Relaxed structures: amorphous Y39Hf31Zr30 oxynitride with 29% N

A learned potential made each cell by melting and quenching, and DFT then relaxed it at 0 K.

A cell of the glass, with its volume free (Hf12N17O43Y15Zr11), relaxed in r2SCAN+rVV10:
98
Lattice="11.0351 0 0 0 11.0351 0 0 0 11.0351" pbc="T T T"
Hf 0.209 5.086 0.325
N 5.727 9.197 0.359
O 10.762 0.051 0.637
Y 9.547 1.869 0.556
O 8.479 9.067 0.739
O 2.944 9.948 0.735
O 3.89 6.354 0.753
O 7.67 6.618 1.013
O 5.699 4.064 1.076
O 5.626 1.255 1.369
Zr 6.94 10.489 1.386
O 0.027 3.208 1.458
O 8.402 3.857 1.581
O 1.941 4.968 1.628
Y 4.215 8.284 1.75
Y 0.962 9.734 1.721
Zr 3.582 0.614 1.854
N 10.502 6.301 1.952
O 8.381 1.054 2.168
O 3.363 2.659 2.418
Hf 4.237 5.034 2.375
Zr 8.981 7.898 2.352
Y 6.784 2.798 2.678
Hf 1.506 3.326 2.799
O 2.242 8.221 2.937
O 1.907 0.16 2.964
Hf 9.356 4.895 3.053
Zr 1.325 6.442 3.14
O 5.049 6.708 3.101
N 4.601 10.211 3.087
N 10.402 9.091 3.291
N 7.412 9.489 3.294
O 5.297 3.896 3.831
Y 9.202 11.019 3.858
O 0.009 4.33 3.979
N 2.757 5.129 4.036
N 8.615 6.622 4.094
O 7.089 1.296 4.293
O 8.165 3.938 4.432
Y 6.497 7.543 4.384
Hf 5.991 10.646 4.542
O 1.666 2.319 4.567
Y 2.791 10.034 4.673
Y 3.697 3.073 5.066
O 0.818 6.844 5.051
O 4.245 0.722 5.23
Zr 10.442 8.329 5.284
N 9.829 1.643 5.557
Hf 7.942 2.359 5.809
Zr 0.305 3.156 5.797
O 9.108 9.846 5.819
N 5.974 9.191 5.978
O 0.876 9.684 6.039
Zr 8.383 5.636 6.099
O 3.243 8.176 6.148
Hf 2.411 6.059 6.164
N 6.625 6.587 6.538
O 2.045 4.155 6.575
N 9.374 7.355 6.801
N 6.881 1.018 6.934
O 10.194 4.535 6.949
O 7.608 3.896 7.107
O 4.289 2.73 7.187
Y 10.471 0.255 7.255
Zr 4.857 0.795 7.277
Zr 7.924 8.85 7.298
Zr 5.029 7.814 7.352
O 4.034 5.911 7.462
O 0.676 2.127 7.572
O 1.406 6.913 7.712
Hf 2.005 9.03 7.772
N 3.054 10.816 7.964
Y 5.739 4.56 8.084
O 8.628 10.515 8.266
O 6.217 8.856 8.659
Y 2.537 2.438 8.791
Hf 10.359 3.545 8.754
Y 10.499 6.937 8.752
O 0.25 9.333 8.762
Zr 7.501 1.242 8.929
O 3.514 8.202 8.991
N 9.581 1.782 9.232
N 5.421 1.015 9.311
O 8.688 8.11 9.301
O 4.026 3.914 9.654
N 6.319 6.055 9.684
O 1.064 3.852 9.762
Y 3.112 6.092 9.783
O 6.898 3.176 9.852
Y 4.21 10.209 9.94
N 9.55 4.949 10.084
Y 9.608 10.03 10.151
O 1.026 6.633 10.43
Hf 6.991 7.858 10.433
Hf 5.074 2.518 10.748
O 7.876 0.342 10.761
O 3.307 1.436 10.877
Hf 7.485 4.912 10.932

A cell of the glass, with its volume free (Hf12N18O42Y14Zr12), relaxed in r2SCAN+rVV10:
98
Lattice="11.0205 0 0 0 11.0205 0 0 0 11.0205" pbc="T T T"
Hf 0.956 0.105 0.097
O 2.822 9.942 0.187
O 4.978 2.936 0.264
O 6.08 5.441 0.275
N 6.362 10.208 0.401
Y 9.864 3.344 0.625
Hf 9.611 6.663 0.647
Y 1.904 6.14 0.954
Zr 2.808 2.929 1.054
Y 6.041 7.899 1.133
O 8.228 7.964 1.314
Y 8.597 10.099 1.31
Y 6.094 1.32 1.365
N 2.223 1.067 1.47
N 10.922 10.423 1.745
O 9.128 5.08 1.797
O 0.072 7.245 1.819
Zr 5.471 4.666 2.147
N 1.189 3.934 2.152
Hf 3.317 10.235 2.162
O 3.439 5.732 2.508
O 2.514 8.275 2.521
O 9.798 2.653 2.707
O 6.691 3.196 2.704
O 7.482 0.373 2.763
O 3.892 3.211 2.816
O 4.958 9.008 2.773
Y 0.541 1.321 3.039
Zr 0.597 8.935 2.983
O 4.669 0.534 3.067
N 5.943 6.407 3.07
Zr 10.277 4.601 3.487
Zr 2.47 4.372 3.89
Zr 4.048 7.304 3.857
N 2.098 10.65 3.881
Y 8.112 2.092 4.073
Zr 6.108 10.204 4.182
O 9.184 6.062 4.279
O 7.911 9.101 4.286
O 1.768 2.535 4.633
O 0.841 5.497 4.611
Y 7.295 6.995 4.685
O 10.078 0.79 4.844
Hf 3.331 1.022 4.753
N 10.699 8.958 4.787
N 3.79 5.415 5.226
O 9.653 3.511 5.262
O 5.639 8.337 5.295
O 7.384 0.379 5.364
N 3.03 8.144 5.503
Y 10.494 6.936 5.743
Zr 9.123 10.122 5.711
N 4.776 10.911 5.708
O 6.987 2.942 5.841
Y 1.441 9.692 6.133
Y 0.187 1.959 6.302
O 2.078 0.811 6.474
Y 5.332 4.279 6.462
O 7.165 5.648 6.626
Hf 2.691 6.496 6.668
Hf 4.519 9.035 6.916
Hf 6.256 1.056 7.001
Zr 8.501 3.905 7.033
O 8.939 8.308 7.048
N 4.343 2.334 7.256
O 9.737 5.546 7.305
O 0.93 7.39 7.313
O 10.561 10.594 7.262
O 2.018 4.667 7.737
O 7.849 10.994 7.791
O 9.959 2.744 7.882
N 2.8 9.716 7.906
Zr 3.415 0.649 8.146
N 3.938 7.296 8.063
O 7.167 2.553 8.347
Zr 8.168 6.751 8.345
N 5.296 10.694 8.35
N 5.076 4.578 8.751
Hf 10.093 9.191 8.822
Hf 3.272 3.618 8.869
Y 0.302 5.717 8.878
Y 8.95 1.314 9.219
O 8.036 4.869 9.241
N 6.622 7.807 9.332
Hf 5.059 6.503 9.534
Hf 6.839 9.867 9.489
O 2.632 1.8 9.643
N 9.668 7.303 9.616
Zr 2.666 8.605 9.652
O 0.774 9.653 9.724
Hf 6.535 3.721 10.006
O 1.539 7.061 10.055
N 8.928 10.205 10.068
O 10.763 1.618 10.609
O 2.687 4.462 10.627
O 10.831 5.124 10.87
O 7.854 2.363 10.981
O 4.059 7.445 10.979

A cell of the glass, with its volume free (Hf12N18O45Y16Zr12), relaxed in r2SCAN+rVV10:
103
Lattice="11.1959 0 0 0 11.1959 0 0 0 11.1959" pbc="T T T"
N 4.142 2.883 -0.001
O 4.982 8.391 0.028
Y 0.52 4.141 0.128
N 1.975 8.082 0.053
Zr 5.395 1.184 0.229
Hf 0.241 9.164 0.368
O 6.703 10.636 0.378
O 4.03 10.911 0.611
Y 3.533 6.779 0.974
O 9.425 1.409 1.128
O 9.466 9.651 1.214
O 0.673 2.102 1.301
O 7.353 4.296 1.28
Y 8.914 5.926 1.338
O 1.99 5.074 1.494
Y 2.184 0.304 1.84
Zr 3.361 3.565 1.794
Hf 5.291 9.448 1.814
N 6.087 1.685 2.07
O 10.449 4.338 2.138
Y 7.902 0.199 2.196
O 10.438 7.23 2.287
O 0.857 9.712 2.336
N 4.716 4.841 2.515
O 4.87 7.568 2.647
N 7.117 9.224 2.732
Hf 10.178 2.416 2.786
N 3.149 2.027 3.059
Hf 6.648 4.198 3.232
Y 0.622 5.789 3.165
O 7.91 5.823 3.329
N 4.1 10.398 3.303
Y 9.672 8.949 3.395
O 2.33 7.257 3.482
Hf 4.915 1.356 3.8
O 8.436 3.121 3.786
Zr 6.75 7.557 3.891
N 9.236 0.506 3.973
Zr 3.942 6.072 4.061
Zr 1.762 9.243 4.145
O 0.153 2.187 4.334
O 2.391 4.649 4.363
O 5.903 5.614 4.713
O 1.521 0.069 4.811
O 6.493 0.203 4.909
N 5.884 2.943 4.876
O 8.468 7.805 4.946
Y 2.179 2.269 5.052
N 0.016 9.167 5.097
O 11.123 5.508 5.233
Hf 4.845 10.098 5.228
Zr 7.845 1.778 5.268
Zr 10.704 0.211 5.396
N 5.664 8.222 5.473
O 3.021 9.006 5.749
N 3.92 0.863 5.784
Y 9.054 5.714 5.831
O 3.765 5.821 6.221
Hf 5.54 4.355 6.325
Hf 1.668 5.266 6.264
O 9.569 1.91 6.452
O 7.484 4.276 6.699
O 9.337 10.152 6.685
Y 7.517 8.63 6.931
N 1.579 3.466 7.103
Y 2.362 10.859 7.123
Zr 4.236 7.972 7.204
Y 10.916 8.544 7.333
O 0.374 0.711 7.362
O 7.257 1.639 7.395
O 1.189 6.792 7.424
N 9.145 7.166 7.483
Y 5.16 1.012 7.649
N 4.738 9.906 7.569
Hf 11.011 2.681 7.84
O 4.748 3.338 7.85
O 6.058 7.123 7.892
O 9.737 4.374 8.035
Y 8.826 0.238 8.267
O 1.726 9.201 8.421
Hf 7.959 3.339 8.515
O 3.343 0.842 8.904
O 7.502 9.817 8.88
Y 2.934 3.082 9.136
O 3.704 7.453 9.121
O 9.486 2.075 9.309
Hf 9.138 6.287 9.313
N 7.27 5.002 9.523
Zr 1.635 7.062 9.452
O 0.743 2.502 9.734
O 10.805 7.781 9.754
O 1.934 5.115 9.879
Zr 5.947 7.022 9.872
O 6.643 2.249 10.025
Y 3.215 9.764 10.046
O 9.83 10.591 10.058
N 7.914 7.402 10.678
O 10.081 5.297 10.781
Zr 8.178 9.446 10.765
Hf 10.853 1.062 10.856
O 4.879 5.654 10.858
Zr 6.116 4.057 10.968
N 1.154 10.875 11.068

A cell of the glass, with its volume free (Hf12N17O43Y15Zr11), relaxed in r2SCAN+rVV10:
98
Lattice="10.9835 0 0 0 10.9835 0 0 0 10.9835" pbc="T T T"
O 10.218 6.725 0.102
Y 7.299 2.798 0.158
N 5.236 3.775 0.227
Hf 4.355 0.735 0.502
O 4.225 7.861 0.481
N 8.535 0.908 0.563
O 8.898 4.235 0.672
Hf 4.734 5.756 0.695
Hf 2.441 9.038 0.833
Y 10.584 0.05 1.02
Zr 1.488 2.896 1.041
Zr 0.985 6.187 0.975
Y 8.302 7.678 0.98
O 7.062 9.606 1.159
O 6.384 6.711 1.549
O 5.914 1.46 1.739
O 3.996 10.171 1.711
N 3.137 2.018 1.762
O 0.624 4.535 2.107
O 1.451 10.362 2.15
N 3.574 5.03 2.19
N 1.662 7.615 2.253
Hf 7.602 0.415 2.369
Hf 4.758 3.252 2.426
Y 5.456 8.764 2.418
O 0.265 1.897 2.609
Y 9.589 3.739 2.602
O 6.519 4.173 2.866
O 9.606 10.35 3.068
O 8.321 7.789 3.157
N 8.426 1.942 3.484
Y 0.64 9.111 3.737
Y 2.402 1.158 3.762
Y 6.928 6.13 3.766
Y 2.673 6.315 3.902
N 6.667 10.209 3.872
O 4.855 7.291 4.061
O 8.775 4.938 4.205
Hf 10.107 1.061 4.324
N 4.833 2.338 4.357
Hf 8.316 9.091 4.724
O 3.631 10.594 4.671
Y 7.095 3.214 4.821
Zr 5.468 0.449 5.015
O 0.756 5.946 5.087
O 2.235 8.373 5.19
N 0.833 0.022 5.256
O 2.158 2.791 5.296
O 10.417 2.631 5.607
N 10.268 8.456 5.586
O 5.869 5.145 5.727
O 9.006 10.965 5.725
N 7.12 7.934 5.928
Y 10.057 4.859 6.01
Y 3.942 3.77 6.142
O 3.305 5.927 6.123
Zr 4.983 7.118 6.147
O 6.831 1.472 6.262
Hf 0.862 7.466 6.423
Hf 2.831 10.019 6.476
O 8.172 3.925 6.608
Hf 10.55 10.196 6.841
O 4.823 10.803 6.92
Hf 1.145 2.398 6.973
O 3.888 8.439 7.418
O 2.482 0.828 7.518
Y 8.964 2.088 7.553
N 1.19 9.261 7.829
O 10.664 3.654 7.915
N 5.277 3.024 7.995
N 2.474 3.724 7.981
Y 6.781 4.754 7.967
O 5.784 6.768 8.031
Zr 7.644 7.936 7.964
O 10.919 0.916 8.053
Zr 5.899 1.035 8.072
N 0.25 6.507 8.169
O 9.356 9.089 8.283
O 7.829 0.465 8.49
O 8.364 6.214 8.724
Zr 2.005 5.506 8.844
O 8.089 3.356 9.193
Zr 4.623 8.056 9.349
Zr 1.745 0.32 9.361
N 6.483 8.854 9.442
Hf 4.056 3.5 9.487
Zr 10.944 8.262 9.472
Y 9.794 4.79 9.672
N 3.927 5.727 9.668
O 3.17 1.76 10.084
O 3.417 10.133 10.11
O 5.923 0.829 10.157
Zr 7.783 10.43 10.26
O 1.752 7.413 10.407
O 1.209 4.546 10.519
O 0.893 9.835 10.581
O 0.681 1.538 10.76
O 9.423 9.254 10.867

A cell of the glass, with its volume free (Hf12N18O45Y16Zr12), relaxed in r2SCAN+rVV10:
103
Lattice="11.2278 0 0 0 11.2278 0 0 0 11.2278" pbc="T T T"
O 10.866 6.572 0.058
Hf 6.538 0.288 0.227
N 9.664 4.124 0.243
O 7.112 5.878 0.216
O 4.801 4.08 0.297
Y 0.927 10.934 0.373
N 1.953 4.857 0.573
N 4.183 6.936 0.59
O 5.857 9.349 0.586
O 8.804 8.06 0.676
N 1.695 8.21 0.783
Zr 3.806 9.02 1.008
O 8.275 10.703 1.006
N 10.799 1.595 1.28
Y 2.01 2.503 1.629
Zr 2.396 6.438 1.735
O 5.637 1.039 1.794
O 10.76 10.006 1.844
Y 10.713 7.861 1.882
Y 5.691 5.551 1.952
Hf 10.041 3.404 2.108
O 2.236 0.252 2.291
Y 7.595 8.869 2.382
Hf 9.681 0.345 2.597
O 8.657 2.162 2.875
O 4.019 9.158 3.038
O 3.609 3.06 3.098
O 6.452 3.886 3.124
Hf 5.374 2.243 3.272
N 0.693 3.466 3.284
O 3.835 6.144 3.319
O 0.898 6.689 3.355
N 9.311 4.938 3.489
N 6.556 7.138 3.508
O 9.31 8.037 3.528
O 7.95 10.701 3.683
Hf 3.066 10.795 3.977
O 10.671 0.596 4.335
Zr 11.099 5.138 4.421
O 4.745 0.578 4.46
Zr 8.057 3.505 4.537
Zr 4.924 7.699 4.478
Y 2.952 4.601 4.68
Zr 8.412 6.679 4.871
O 6.639 1.954 5.046
Hf 6.657 11.098 5.091
Zr 0.608 2.211 5.167
O 2.361 1.046 5.283
Y 0.766 8.064 5.302
O 5.745 9.384 5.314
N 2.509 9.479 5.488
O 9.74 2.809 5.558
O 4.49 3.88 5.886
N 10.423 6.414 5.879
N 7.748 4.919 5.952
O 2.48 6.407 5.973
N 1.027 4.063 6.069
O 8.191 8.023 6.335
Y 9.729 0.478 6.429
O 5.184 7.068 6.442
O 10.988 9.77 6.522
Y 4.403 1.83 6.563
O 7.749 10.88 6.754
Hf 1.562 10.793 6.869
N 0.428 1.267 7.114
Y 5.916 5.001 7.174
O 5.396 0.037 7.426
Y 3.282 7.971 7.437
Hf 1.278 5.533 7.528
Y 6.708 9.033 7.503
Y 9.485 3.996 7.572
O 1 7.653 7.571
Y 9.937 7.834 7.675
O 2.977 0.951 7.998
O 8.732 1.873 7.957
O 5.901 2.843 8.145
Zr 6.991 1.098 8.518
O 2.268 9.75 8.454
Zr 1.441 2.242 8.8
O 4.884 8.882 8.832
N 2.194 4.172 8.942
N 10.834 5.861 8.89
O 8.067 4.905 9.016
Hf 3.994 10.753 9.105
O 5.23 5.617 9.241
O 2.651 6.745 9.215
N 10.828 3.002 9.266
N 8.113 7.848 9.298
O 7.397 10.471 9.527
O 10.704 8.874 9.642
O 5.229 0.763 10.016
Zr 0.962 7.652 9.997
Y 6.584 3.861 10.268
Hf 3.516 5.112 10.311
Y 5.937 7.5 10.327
O 10.238 11.226 10.289
Hf 8.887 6.236 10.449
N 7.577 1.841 10.528
Zr 0.235 4.588 10.473
Hf 8.957 9.588 10.486
Zr 9.666 1.943 10.557
O 1.773 1.628 10.706
O 3.175 10.366 10.929

A cell of the glass, with its volume free (Hf12N18O42Y14Zr12), relaxed in r2SCAN+rVV10:
98
Lattice="10.9417 0 0 0 10.9417 0 0 0 10.9417" pbc="T T T"
N 10.351 1.528 0.071
O 8.432 6 0.106
O 1.726 10.086 0.11
N 6.12 2.509 0.181
O 1.408 6.962 0.21
Hf 8.452 1.834 0.76
Y 5.922 10.657 0.893
O 4.189 4.57 0.963
N 4.35 8.891 1.022
Hf 10.477 10.399 0.955
O 0.087 4.306 1.078
Y 6.689 4.749 1.168
O 3.639 0.725 1.267
Zr 8.108 7.687 1.253
N 10.012 8.37 1.338
Y 1.103 2.346 1.441
O 6.124 6.788 1.44
N 8.691 0.234 1.865
Y 2.327 5.908 1.933
Zr 2.603 9.805 2.009
O 8.304 3.45 2.097
Y 4.423 2.643 2.227
N 0.866 0.189 2.423
O 6.923 9.141 2.456
Zr 5.178 8.056 2.715
O 2.538 3.579 2.803
Zr 10.054 4.367 2.987
N 1.715 8.239 2.996
O 5.955 1.069 3.062
O 8.742 6.518 3.057
O 0.532 5.793 3.226
Hf 10.704 7.743 3.196
O 5.752 4.178 3.305
O 3.879 6.597 3.396
N 0.055 2.702 3.591
O 4.08 9.671 3.633
Hf 8.111 10.359 3.61
Y 7.25 2.838 4.164
N 9.776 9.428 4.226
Hf 10.935 0.5 4.256
O 6.371 7.203 4.438
Zr 1.93 3.223 4.746
O 8.839 4.325 4.748
Hf 4.921 0.351 4.75
N 8.855 1.104 4.824
Hf 4.915 5.619 4.853
N 3.392 1.669 5.05
Zr 8.137 6.38 5.081
Y 2.705 8.368 5.07
O 6.674 10.1 5.128
O 10.231 6.952 5.32
N 1.055 9.964 5.624
N 3.513 4.381 5.67
O 0.855 1.631 5.811
N 6.095 1.744 5.918
O 6.568 5.063 6.022
O 0.727 4.289 6.177
N 4.252 7.071 6.206
Zr 10.344 8.868 6.228
O 3.972 10.082 6.224
Y 9.905 2.933 6.313
Hf 7.705 0.468 6.43
O 8.144 7.951 6.438
Hf 2.323 0.318 6.622
Y 5.899 8.521 6.603
Zr 4.503 2.921 6.697
O 1.521 7.325 6.77
Zr 10.868 5.923 7.187
O 9.402 10.356 7.336
O 9.111 4.951 7.47
Hf 3.055 6.234 7.583
O 3.119 1.884 7.82
O 8.325 1.863 7.794
O 6.694 10.35 7.902
O 0.046 2.294 8.236
Y 7.048 5.214 8.184
O 10.288 7.703 8.302
O 5.863 3.166 8.383
O 3.608 4.396 8.374
O 6.55 7.392 8.441
O 2.053 10.512 8.522
Zr 1.699 3.356 8.67
N 1.035 5.295 8.791
Y 8.297 8.892 8.825
O 3.399 7.511 9.04
Zr 9.827 0.827 9.107
Hf 6.484 1.297 9.059
Y 1.343 8.517 9.468
O 4.905 0.232 9.786
O 10.296 9.902 9.847
O 5.823 5.326 10.029
Hf 2.982 0.55 10.114
N 7.968 0.575 10.111
Zr 4.569 3.698 10.139
Y 5.266 7.503 10.298
N 2.55 2.574 10.396
Y 10.642 5.842 10.599
O 7.145 8.8 10.74
